Relaxed structures from a DFT study of these cases:
- a 2-atom Pt cluster on bare AlN(10-10)
- a single Pt adatom on bare AlN(10-10)
- a 3-atom Pt cluster on bare AlN(10-10)
- a 4-atom Pt cluster on bare AlN(10-10)
- a 5-atom Pt cluster on bare AlN(10-10)
- a 6-atom Pt cluster on bare AlN(10-10)

They can include metastable forms and reference structures, such as a clean host or a free molecule. Learned potentials proposed many of the starting structures, and made any amorphous part.

A slab (Al48N48Pt6), relaxed in rev-vdW-DF2 with the first 48 atoms held:
102
Lattice="10.556 0 0 -4.6852 8.7729 0 0 0 27.4" pbc="T T F"
N 8.3 0.931 2
N 0.482 2.393 2
N 3.22 3.856 2
N 5.958 5.318 2
N -1.861 6.78 2
N 0.877 8.242 2
Al 1.306 0.851 2.201
Al 4.044 2.313 2.201
Al 6.782 3.775 2.201
Al -1.037 5.237 2.201
Al 1.701 6.699 2.201
Al 4.439 8.161 2.201
Al 6.656 0.716 2.763
N 3.024 0.928 2.84
Al -1.162 2.178 2.763
N 5.762 2.39 2.84
Al 1.576 3.64 2.763
N -2.057 3.853 2.84
Al 4.313 5.102 2.763
N 0.681 5.315 2.84
Al -3.505 6.564 2.763
N 3.419 6.777 2.84
Al -0.767 8.026 2.763
N -4.399 8.239 2.84
N 6.92 0.221 4.64
N -0.898 1.683 4.64
N 1.84 3.146 4.64
N 4.577 4.608 4.64
N -3.241 6.07 4.64
N -0.503 7.532 4.64
Al -0.01 0.019 4.68
Al 2.728 1.482 4.68
Al 5.466 2.944 4.68
Al -2.352 4.406 4.68
Al 0.386 5.868 4.68
Al 3.124 7.33 4.68
Al 5.277 0.003 5.512
N 1.644 0.218 5.535
Al 8.015 1.465 5.512
N 4.381 1.681 5.535
Al 0.197 2.927 5.512
N 7.119 3.143 5.535
Al 2.935 4.389 5.512
N -0.699 4.605 5.535
Al 5.672 5.852 5.512
N 2.039 6.067 5.535
Al -2.146 7.314 5.512
N 4.776 7.529 5.535
N 8.294 0.952 7.337
N 3.208 3.871 7.32
N 5.944 5.34 7.303
N -1.871 6.799 7.314
N 0.856 8.258 7.339
Al 1.371 0.746 7.359
Al 4.107 2.197 7.363
N 0.484 2.425 7.352
Al 6.836 3.664 7.354
Al -0.974 5.12 7.354
Al 1.759 6.579 7.362
Al 4.498 8.047 7.352
Al 6.641 0.735 8.202
Al -1.163 2.196 8.205
Al 4.291 5.136 8.194
Al 7.024 6.606 8.178
N 3.405 6.818 8.245
Al -0.805 8.052 8.221
N 2.999 0.961 8.271
N 5.765 2.404 8.253
Al 1.596 3.674 8.257
N 8.494 3.854 8.258
N 0.662 5.323 8.255
N -4.423 8.285 8.257
N 4.577 4.57 9.937
N 7.314 6.049 9.923
N -0.505 7.488 10.026
N 6.946 0.201 10.059
N -0.885 1.668 10.092
Al 5.419 2.91 10.105
N 1.889 3.157 10.122
Al -2.355 4.411 10.069
Al 0.443 5.852 10.102
Al 3.127 7.264 10.123
Al 5.887 8.733 10.117
Al 2.771 1.469 10.152
Al 5.221 0.057 10.723
Al 7.958 1.552 10.75
Al 0.195 3.006 10.77
Al 5.677 5.785 10.81
N 1.666 0.198 10.926
N 4.416 1.622 10.924
N 2.036 6.062 10.91
Al -2.168 7.243 10.885
N 4.786 7.476 10.919
N 7.103 3.136 10.967
Al 2.997 4.51 11
N -0.684 4.583 10.957
Pt -1.524 5.514 12.64
Pt 6.758 4.391 12.65
Pt 5.422 6.921 12.895
Pt -2.99 8.239 12.907
Pt 4.223 4.623 13.106
Pt -3.243 6.176 14.516
